Relaxed point defects in SiC (P63mc)

Each is one defect in a periodic cell, named by the atoms that it adds and removes. Nearby atoms may have rearranged, and its site needn't be the most stable one. Unless it was free, the lattice is the bulk crystal's, which may come from another functional.

Au in place of one Si atom (AuC32Si31, charge -1, atomic moments summing to 1.2 μB), relaxed in r2SCAN:
64
Lattice="7.6885 2.6634 -5.0481 -1.5377 7.9901 -5.0481 7.6885 2.6634 5.0481" pbc="T T T"
C 4.61 9.779 -8.181
C 7.689 9.775 -8.188
Si 3.078 8.883 -7.555
Si 6.148 8.891 -7.557
C 4.616 6.212 -5.657
C 7.682 6.413 -5.746
C 3.11 8.871 -5.661
C 6.147 8.901 -5.664
C 9.24 8.889 -5.664
C 10.761 11.522 -5.664
Si 4.593 4.436 -5.024
Si 0.02 7.093 -5.046
Si 3.08 7.099 -5.036
Si 6.142 7.12 -5.024
Si 9.229 7.108 -5.028
Si 4.614 9.765 -5.02
Si 7.695 9.756 -5.031
Si 10.767 9.763 -5.028
Si 12.297 12.422 -5.028
Au 7.741 4.407 -4.897
C 7.686 9.745 -3.154
C 1.545 4.447 -3.141
C 4.606 4.439 -3.128
C 10.756 4.434 -3.14
C 3.075 7.102 -3.139
C 6.146 7.107 -3.128
C 9.212 7.097 -3.133
C 12.278 7.113 -3.14
C 4.609 9.755 -3.141
C 10.758 9.768 -3.133
C 13.818 9.78 -3.14
C 7.659 4.456 -2.797
Si -0.004 3.568 -2.533
Si 3.07 3.551 -2.509
Si 9.219 3.555 -2.462
Si 1.538 6.218 -2.511
Si 4.614 6.213 -2.508
Si 10.75 6.21 -2.509
Si 3.072 8.876 -2.511
Si 6.147 8.882 -2.509
Si 9.222 8.872 -2.506
Si 12.297 8.88 -2.504
Si 6.132 3.556 -2.447
Si 7.674 6.228 -2.447
C 1.739 0.771 -0.741
C 13.663 6.119 -0.698
C 3.07 3.547 -0.613
C 6.112 3.539 -0.561
C 9.245 3.54 -0.57
C 4.614 6.214 -0.611
C 10.741 6.205 -0.616
C 7.679 6.253 -0.561
C 6.151 8.884 -0.612
C 9.249 8.851 -0.612
Si 3.093 1.762 0.002
Si 4.595 4.44 0.027
Si 7.679 4.444 0.001
Si 10.775 4.437 0.017
Si 6.14 7.117 0.027
Si 9.226 7.1 0.028
C 7.687 4.439 1.912
C 10.78 4.451 1.894
Si 6.133 3.545 2.514
Si 9.25 3.537 2.504

Au in place of one Si atom (AuC32Si31, charge +1, atomic moments summing to 1.2 μB), loosely relaxed in r2SCAN:
64
Lattice="7.6885 2.6634 -5.0481 -1.5377 7.9901 -5.0481 7.6885 2.6634 5.0481" pbc="T T T"
C 4.615 9.778 -8.18
C 7.692 9.765 -8.179
Si 3.077 8.882 -7.555
Si 6.151 8.887 -7.554
C 4.612 6.215 -5.661
C 7.659 6.417 -5.718
C 3.103 8.871 -5.664
C 6.145 8.901 -5.664
C 9.227 8.887 -5.667
C 10.755 11.531 -5.667
Au 7.685 4.435 -5.017
Si 4.564 4.455 -5.015
Si 0.023 7.056 -5.018
Si 3.076 7.1 -5.03
Si 6.107 7.141 -5.006
Si 9.256 7.113 -5.003
Si 4.617 9.767 -5.027
Si 7.688 9.761 -5.025
Si 10.775 9.759 -5.015
Si 12.309 12.394 -5.014
C 1.544 4.444 -3.137
C 4.609 4.442 -3.128
C 10.768 4.436 -3.13
C 3.075 7.102 -3.137
C 6.144 7.108 -3.123
C 9.221 7.102 -3.125
C 12.277 7.113 -3.146
C 7.688 9.748 -3.145
C 4.612 9.755 -3.145
C 10.76 9.77 -3.129
C 13.817 9.781 -3.142
C 7.705 4.453 -2.897
Si 3.069 3.547 -2.504
Si 6.126 3.548 -2.471
Si 9.26 3.536 -2.468
Si 1.541 6.214 -2.512
Si 4.607 6.218 -2.502
Si 10.757 6.21 -2.503
Si 7.684 6.251 -2.462
Si 3.079 8.874 -2.515
Si 6.15 8.883 -2.505
Si 9.227 8.876 -2.504
Si 12.296 8.881 -2.507
C 1.728 0.761 -0.682
C 13.655 6.126 -0.702
C 3.072 3.541 -0.609
C 9.235 3.546 -0.577
C 6.142 3.555 -0.575
C 4.608 6.214 -0.613
C 7.68 6.225 -0.573
C 10.743 6.204 -0.612
C 6.156 8.877 -0.61
C 9.247 8.853 -0.612
Si 3.12 1.772 0.031
Si 4.599 4.448 0.02
Si 7.689 4.442 0.022
Si 10.769 4.439 0.025
Si 6.135 7.106 0.023
Si 9.224 7.099 0.027
C 7.685 4.439 1.942
C 10.775 4.445 1.906
Si 6.116 3.541 2.49
Si 9.248 3.53 2.509
Si 7.673 6.244 2.501

Au in place of one Si atom (AuC32Si31, charge +3), relaxed in r2SCAN:
64
Lattice="7.6885 2.6634 -5.0481 -1.5377 7.9901 -5.0481 7.6885 2.6634 5.0481" pbc="T T T"
C 4.613 9.76 -8.18
C 7.691 9.757 -8.18
Si 3.076 8.871 -7.564
Si 6.151 8.875 -7.559
C 4.615 6.213 -5.667
C 7.688 6.432 -5.719
C 3.092 8.87 -5.674
C 6.15 8.883 -5.675
C 9.225 8.897 -5.679
C 10.747 11.533 -5.679
Au 7.69 4.438 -5.141
Si 4.552 4.47 -4.998
Si 0.009 7.039 -5.004
Si 3.074 7.103 -5.033
Si 6.093 7.14 -4.997
Si 9.283 7.134 -4.998
Si 4.612 9.765 -5.033
Si 7.684 9.764 -5.033
Si 10.781 9.755 -5.016
Si 12.302 12.364 -4.998
C 1.55 4.447 -3.153
C 12.283 7.113 -3.154
C 7.69 9.746 -3.152
C 4.612 9.75 -3.154
C 13.821 9.776 -3.154
C 4.602 4.444 -3.128
C 10.773 4.441 -3.132
C 3.077 7.101 -3.147
C 6.141 7.109 -3.127
C 9.231 7.106 -3.132
C 10.766 9.764 -3.138
C 7.688 4.439 -3.032
Si 3.07 3.548 -2.511
Si 6.108 3.529 -2.506
Si 9.269 3.526 -2.506
Si 1.549 6.216 -2.523
Si 4.603 6.22 -2.502
Si 10.766 6.216 -2.511
Si 7.687 6.263 -2.505
Si 3.08 8.867 -2.523
Si 6.15 8.884 -2.511
Si 9.233 8.881 -2.516
Si 12.3 8.879 -2.513
C 1.734 0.775 -0.67
C 13.65 6.105 -0.672
C 3.079 3.55 -0.619
C 6.165 3.556 -0.598
C 9.214 3.558 -0.598
C 4.612 6.215 -0.619
C 7.691 6.2 -0.598
C 10.758 6.212 -0.627
C 6.153 8.875 -0.619
C 9.241 8.867 -0.626
Si 3.134 1.8 0.045
Si 7.688 4.439 0.018
Si 10.764 4.443 0.015
Si 4.609 4.452 0.01
Si 6.137 7.099 0.01
Si 9.226 7.103 0.015
C 10.781 4.447 1.896
C 7.689 4.438 1.98
Si 6.106 3.528 2.484
Si 9.272 3.524 2.488
Si 7.685 6.265 2.484

Au in place of one Si atom (AuC32Si31, charge -3), loosely relaxed in r2SCAN:
64
Lattice="7.6885 2.6634 -5.0481 -1.5377 7.9901 -5.0481 7.6885 2.6634 5.0481" pbc="T T T"
C 4.6 9.781 -8.177
C 7.688 9.771 -8.173
Si 3.07 8.892 -7.537
Si 6.139 8.898 -7.545
C 7.668 6.478 -5.762
C 4.602 6.221 -5.653
C 6.13 8.927 -5.652
C 3.108 8.882 -5.645
C 9.248 8.895 -5.645
C 10.76 11.513 -5.646
Si 0.005 7.122 -5.036
Si 3.07 7.105 -5.033
Si 6.159 7.118 -5.041
Si 9.188 7.098 -5.036
Si 4.608 9.778 -5.015
Si 7.693 9.757 -5.021
Si 10.756 9.769 -5.022
Si 12.285 12.463 -5.037
Au 7.698 4.435 -4.907
C 1.54 4.448 -3.138
C 4.601 4.442 -3.13
C 10.759 4.437 -3.125
C 3.066 7.107 -3.132
C 6.141 7.11 -3.131
C 9.206 7.106 -3.128
C 12.265 7.123 -3.143
C 4.607 9.759 -3.139
C 7.677 9.75 -3.141
C 10.747 9.775 -3.122
C 13.803 9.786 -3.142
C 7.68 4.443 -2.768
Si -0.017 3.578 -2.496
Si 3.065 3.556 -2.501
Si 6.145 3.563 -2.458
Si 9.213 3.558 -2.457
Si 1.53 6.214 -2.491
Si 4.61 6.215 -2.513
Si 7.674 6.212 -2.459
Si 10.74 6.214 -2.496
Si 3.072 8.885 -2.491
Si 6.141 8.884 -2.501
Si 9.211 8.874 -2.489
Si 12.287 8.886 -2.497
C 1.766 0.755 -0.717
C 13.601 6.101 -0.713
C 9.255 3.534 -0.56
C 3.06 3.554 -0.606
C 6.096 3.55 -0.561
C 4.604 6.22 -0.612
C 10.711 6.208 -0.603
C 7.661 6.261 -0.562
C 9.238 8.847 -0.596
C 6.14 8.889 -0.607
Si 3.059 1.759 0.012
Si 4.581 4.445 0.028
Si 7.674 4.447 -0.001
Si 10.774 4.439 0.027
Si 6.129 7.126 0.028
Si 9.212 7.099 0.034
Si 12.291 7.087 0.007
C 7.674 4.447 1.909
C 10.771 4.456 1.907
Si 9.234 3.546 2.548
Si 6.118 3.552 2.552

Au in place of one Si atom (AuC32Si31, charge -2, atomic moments summing to 0.6 μB), relaxed in r2SCAN:
64
Lattice="7.6885 2.6634 -5.0481 -1.5377 7.9901 -5.0481 7.6885 2.6634 5.0481" pbc="T T T"
C 4.604 9.779 -8.188
C 7.689 9.764 -8.185
Si 3.073 8.884 -7.551
Si 6.142 8.892 -7.558
C 7.654 6.43 -5.768
C 4.6 6.214 -5.665
C 3.114 8.873 -5.659
C 6.138 8.914 -5.662
C 9.237 8.881 -5.664
C 10.76 11.52 -5.662
Si 0.023 7.107 -5.046
Si 3.068 7.1 -5.043
Si 6.138 7.115 -5.042
Si 9.206 7.088 -5.04
Si 4.612 9.769 -5.026
Si 7.692 9.753 -5.028
Si 10.761 9.761 -5.032
Si 12.297 12.444 -5.04
Au 7.689 4.427 -4.916
C 12.267 7.116 -3.152
C 13.805 9.779 -3.152
C 1.537 4.44 -3.146
C 4.601 4.438 -3.137
C 10.761 4.429 -3.136
C 3.068 7.1 -3.143
C 6.141 7.104 -3.139
C 9.205 7.093 -3.14
C 7.679 9.743 -3.15
C 4.607 9.754 -3.146
C 10.748 9.767 -3.136
C 7.685 4.436 -2.786
Si 3.065 3.547 -2.511
Si 9.222 3.548 -2.463
Si 6.142 3.56 -2.463
Si 1.531 6.208 -2.511
Si 4.609 6.211 -2.519
Si 7.672 6.209 -2.462
Si 10.743 6.204 -2.51
Si 3.072 8.877 -2.509
Si 6.144 8.878 -2.509
Si 9.213 8.866 -2.504
Si 12.287 8.88 -2.51
C 1.758 0.756 -0.719
C 13.625 6.125 -0.722
C 3.061 3.538 -0.616
C 6.101 3.542 -0.57
C 9.256 3.526 -0.571
C 4.605 6.212 -0.621
C 10.719 6.198 -0.615
C 7.667 6.252 -0.57
C 9.243 8.837 -0.612
C 6.149 8.887 -0.614
Si 3.077 1.744 0.003
Si 4.582 4.437 0.018
Si 7.678 4.438 -0.013
Si 10.77 4.433 0.021
Si 6.131 7.119 0.017
Si 9.217 7.091 0.022
Si 12.278 7.094 0.007
C 7.68 4.437 1.9
C 10.773 4.448 1.899
Si 6.121 3.55 2.516
Si 9.24 3.536 2.538
Si 7.668 6.229 2.515

Au in place of one Si atom (AuC32Si31, atomic moments summing to 1.8 μB), relaxed in r2SCAN:
64
Lattice="7.6885 2.6634 -5.0481 -1.5377 7.9901 -5.0481 7.6885 2.6634 5.0481" pbc="T T T"
C 4.611 9.772 -8.181
C 7.691 9.764 -8.177
Si 3.079 8.878 -7.553
Si 6.147 8.885 -7.552
C 4.615 6.213 -5.656
C 7.684 6.445 -5.738
C 3.105 8.873 -5.66
C 6.144 8.903 -5.662
C 9.238 8.896 -5.661
C 10.753 11.521 -5.662
Si 4.574 4.441 -5.023
Au 7.691 4.437 -5.001
Si 0.017 7.069 -5.022
Si 3.078 7.1 -5.034
Si 6.128 7.134 -5.023
Si 9.243 7.125 -5.022
Si 4.616 9.768 -5.024
Si 7.692 9.759 -5.026
Si 10.768 9.763 -5.024
Si 12.29 12.402 -5.022
C 1.547 4.446 -3.143
C 4.608 4.44 -3.13
C 10.766 4.437 -3.128
C 3.076 7.101 -3.14
C 6.146 7.105 -3.129
C 9.219 7.1 -3.132
C 12.28 7.113 -3.144
C 7.688 9.748 -3.143
C 4.611 9.754 -3.144
C 10.761 9.767 -3.131
C 13.819 9.778 -3.144
C 7.686 4.439 -2.881
Si 6.127 3.542 -2.468
Si 9.246 3.539 -2.468
Si -0.005 3.582 -2.535
Si 3.071 3.551 -2.504
Si 1.545 6.214 -2.507
Si 4.61 6.215 -2.505
Si 7.683 6.239 -2.468
Si 10.755 6.214 -2.504
Si 3.078 8.871 -2.507
Si 6.149 8.881 -2.505
Si 9.227 8.873 -2.504
Si 12.297 8.879 -2.503
C 1.743 0.768 -0.689
C 13.636 6.102 -0.69
C 3.073 3.549 -0.609
C 9.234 3.546 -0.574
C 6.135 3.552 -0.574
C 4.611 6.215 -0.612
C 7.678 6.226 -0.574
C 10.737 6.206 -0.613
C 6.151 8.88 -0.609
C 9.244 8.854 -0.612
Si 3.112 1.776 0.025
Si 4.6 4.447 0.021
Si 7.684 4.441 0.026
Si 10.771 4.438 0.022
Si 6.137 7.109 0.021
Si 9.224 7.098 0.024
C 7.686 4.44 1.942
C 10.778 4.448 1.905
Si 6.121 3.539 2.513
Si 9.252 3.536 2.513

Au in place of one Si atom (AuC32Si31, charge +2, atomic moments summing to 0.6 μB), loosely relaxed in r2SCAN:
64
Lattice="7.6885 2.6634 -5.0481 -1.5377 7.9901 -5.0481 7.6885 2.6634 5.0481" pbc="T T T"
C 4.612 9.767 -8.184
C 7.692 9.757 -8.174
Si 3.074 8.874 -7.563
Si 6.148 8.877 -7.558
C 4.606 6.217 -5.67
C 7.668 6.412 -5.749
C 3.089 8.872 -5.671
C 6.145 8.893 -5.67
C 9.224 8.89 -5.673
C 10.751 11.535 -5.673
Au 7.679 4.444 -5.049
Si 4.554 4.465 -5.015
Si 0.009 7.047 -5.001
Si 3.07 7.104 -5.033
Si 6.097 7.139 -5.016
Si 9.263 7.12 -5.011
Si 4.609 9.768 -5.031
Si 7.687 9.762 -5.024
Si 10.777 9.756 -5.02
Si 12.304 12.386 -5.011
C 1.546 4.445 -3.15
C 12.279 7.115 -3.157
C 4.612 9.753 -3.151
C 13.815 9.778 -3.157
C 4.61 4.441 -3.135
C 10.773 4.438 -3.126
C 3.075 7.102 -3.144
C 6.147 7.102 -3.135
C 9.224 7.101 -3.136
C 7.687 9.75 -3.142
C 10.76 9.767 -3.138
C 7.719 4.42 -2.94
Si 3.071 3.549 -2.511
Si 6.122 3.532 -2.486
Si 9.275 3.522 -2.468
Si 1.546 6.211 -2.517
Si 4.606 6.217 -2.509
Si 7.69 6.248 -2.487
Si 10.763 6.214 -2.51
Si 3.083 8.871 -2.517
Si 6.15 8.88 -2.511
Si 9.228 8.879 -2.515
Si 12.294 8.881 -2.517
C 13.657 6.13 -0.701
C 1.711 0.787 -0.649
C 3.075 3.548 -0.618
C 9.234 3.545 -0.582
C 6.152 3.555 -0.59
C 4.609 6.215 -0.623
C 7.685 6.21 -0.591
C 10.747 6.211 -0.622
C 6.153 8.878 -0.617
C 9.238 8.868 -0.623
Si 3.126 1.795 0.047
Si 7.692 4.436 0.017
Si 10.765 4.44 0.023
Si 4.603 4.452 0.01
Si 6.134 7.102 0.009
Si 9.221 7.102 0.018
C 7.684 4.441 1.942
C 10.775 4.446 1.906
Si 6.111 3.543 2.478
Si 9.248 3.537 2.498
Si 7.673 6.252 2.477
